Relaxed structures from a DFT study of one Cs atom on free-standing monolayer 1H-MoS2 with two S vacancies, one in each face and as close as they can be

They can include metastable forms and reference structures, such as a clean host or a free molecule. Learned potentials proposed many of the starting structures, and made any amorphous part.

A slab (CsMo27S52, net moment 1 μB), relaxed in r2SCAN+rVV10:
80
Lattice="14.2758 8.2421 0 -14.2758 8.2421 0 0 0 17" pbc="T T F"
S -0.004 5.449 5.543
S -6.347 5.491 5.538
S -3.166 5.458 5.536
S 3.159 5.457 5.537
S 6.34 5.491 5.538
S -11.188 8.237 5.523
S -7.953 8.239 5.535
S -4.757 8.238 5.539
S -1.589 8.238 5.534
S 1.582 8.238 5.534
S 4.75 8.237 5.539
S 7.946 8.239 5.535
S 11.182 8.238 5.523
S -9.531 10.974 5.537
S -6.345 10.985 5.536
S -3.154 11.017 5.535
S -0.003 11.013 5.533
S 3.148 11.016 5.535
S 6.339 10.985 5.536
S 9.523 10.975 5.537
S -4.747 13.742 5.535
S 4.741 13.741 5.535
S -1.52 13.848 5.535
S 1.516 13.846 5.534
S -1.55 2.616 5.557
S 1.541 2.614 5.557
Mo -3.164 3.617 7.091
Mo -0.004 3.594 7.095
Mo 3.156 3.615 7.091
Mo -11.132 6.428 7.089
Mo -7.943 6.408 7.09
Mo -4.752 6.396 7.093
Mo -1.59 6.393 7.086
Mo 1.583 6.393 7.086
Mo 4.745 6.396 7.093
Mo 7.937 6.408 7.09
Mo 11.127 6.43 7.089
Mo -12.787 8.993 7.091
Mo 12.78 9 7.091
Mo -9.549 9.149 7.09
Mo -6.354 9.151 7.09
Mo -3.168 9.17 7.088
Mo -0.003 9.166 7.086
Mo 3.162 9.17 7.088
Mo 6.348 9.151 7.09
Mo 9.542 9.15 7.09
Mo -7.937 11.897 7.091
Mo -4.753 11.912 7.089
Mo 4.747 11.911 7.089
Mo 7.93 11.897 7.09
Mo -1.563 11.951 7.087
Mo 1.557 11.95 7.087
Mo 0.001 14.873 7.087
S -1.562 2.612 8.627
S 1.553 2.609 8.627
S -6.349 5.49 8.644
S -3.163 5.46 8.645
S -0.003 5.47 8.627
S 3.156 5.459 8.645
S 6.343 5.49 8.643
S -7.953 8.239 8.645
S -4.756 8.241 8.641
S -1.588 8.241 8.637
S 1.581 8.241 8.637
S 4.749 8.24 8.641
S 7.946 8.239 8.645
S -9.527 10.974 8.643
S -6.344 10.986 8.642
S -3.153 11.018 8.64
S -0.003 11.012 8.639
S 3.147 11.017 8.64
S 6.337 10.985 8.642
S 9.52 10.974 8.643
S -4.745 13.741 8.642
S 4.739 13.74 8.642
S -1.519 13.847 8.638
S 1.515 13.845 8.64
S -11.185 8.233 8.657
S 11.178 8.234 8.656
Cs -0.002 3.645 11.477

A slab (CsMo27S52, net moment 1 μB), relaxed in r2SCAN+rVV10:
80
Lattice="14.2758 8.2421 0 -14.2758 8.2421 0 0 0 17" pbc="T T F"
S -1.559 2.711 5.86
S 1.519 2.657 5.878
S -4.751 2.769 5.882
S 4.734 2.756 5.886
S -9.532 5.522 5.881
S -6.35 5.523 5.884
S -3.172 5.506 5.881
S -0.004 5.502 5.881
S 3.157 5.48 5.886
S 6.347 5.514 5.887
S 9.546 5.535 5.884
S -11.233 8.263 5.876
S -7.971 8.272 5.886
S -4.765 8.274 5.888
S -1.59 8.267 5.885
S 1.587 8.259 5.885
S 4.762 8.255 5.888
S 7.963 8.269 5.884
S 11.217 8.289 5.883
S -6.347 11.017 5.887
S -3.152 11.041 5.884
S 0.002 11.022 5.882
S 3.162 11.02 5.881
S 6.344 11.009 5.884
S 1.549 13.816 5.859
S -1.507 13.851 5.885
Mo 1.387 0.817 7.418
Mo -1.422 0.93 7.408
Mo 3.14 3.635 7.438
Mo -6.343 3.686 7.438
Mo -3.163 3.667 7.434
Mo -0.015 3.651 7.429
Mo 6.333 3.68 7.44
Mo -11.139 6.439 7.429
Mo -7.948 6.437 7.437
Mo -4.758 6.433 7.438
Mo -1.588 6.426 7.436
Mo 1.579 6.417 7.437
Mo 4.75 6.416 7.439
Mo 7.949 6.437 7.437
Mo 11.155 6.465 7.428
Mo -9.577 9.179 7.438
Mo -6.364 9.183 7.439
Mo -3.171 9.198 7.439
Mo 0 9.183 7.438
Mo 3.172 9.182 7.439
Mo 6.359 9.175 7.439
Mo 9.561 9.191 7.434
Mo -4.747 11.944 7.437
Mo 1.574 11.948 7.434
Mo 4.75 11.931 7.436
Mo -1.555 11.964 7.435
Mo 0.08 14.828 7.41
S 1.511 2.646 8.98
S -1.552 2.694 8.99
S -4.75 2.768 8.989
S 4.734 2.756 8.991
S -9.537 5.525 8.987
S -6.351 5.523 8.991
S -3.17 5.503 8.991
S -0.005 5.496 8.987
S 3.155 5.48 8.99
S 6.349 5.516 8.99
S 9.552 5.539 8.983
S -11.246 8.261 8.982
S -7.972 8.27 8.99
S -4.764 8.274 8.99
S -1.589 8.266 8.99
S 1.586 8.258 8.991
S 4.762 8.256 8.99
S 7.966 8.269 8.989
S 11.236 8.293 8.967
S -6.345 11.018 8.99
S -3.151 11.043 8.989
S 0.002 11.023 8.989
S 3.16 11.023 8.991
S 6.343 11.01 8.99
S 1.539 13.83 8.991
S -1.495 13.865 8.967
Cs 14.257 8.249 11.141
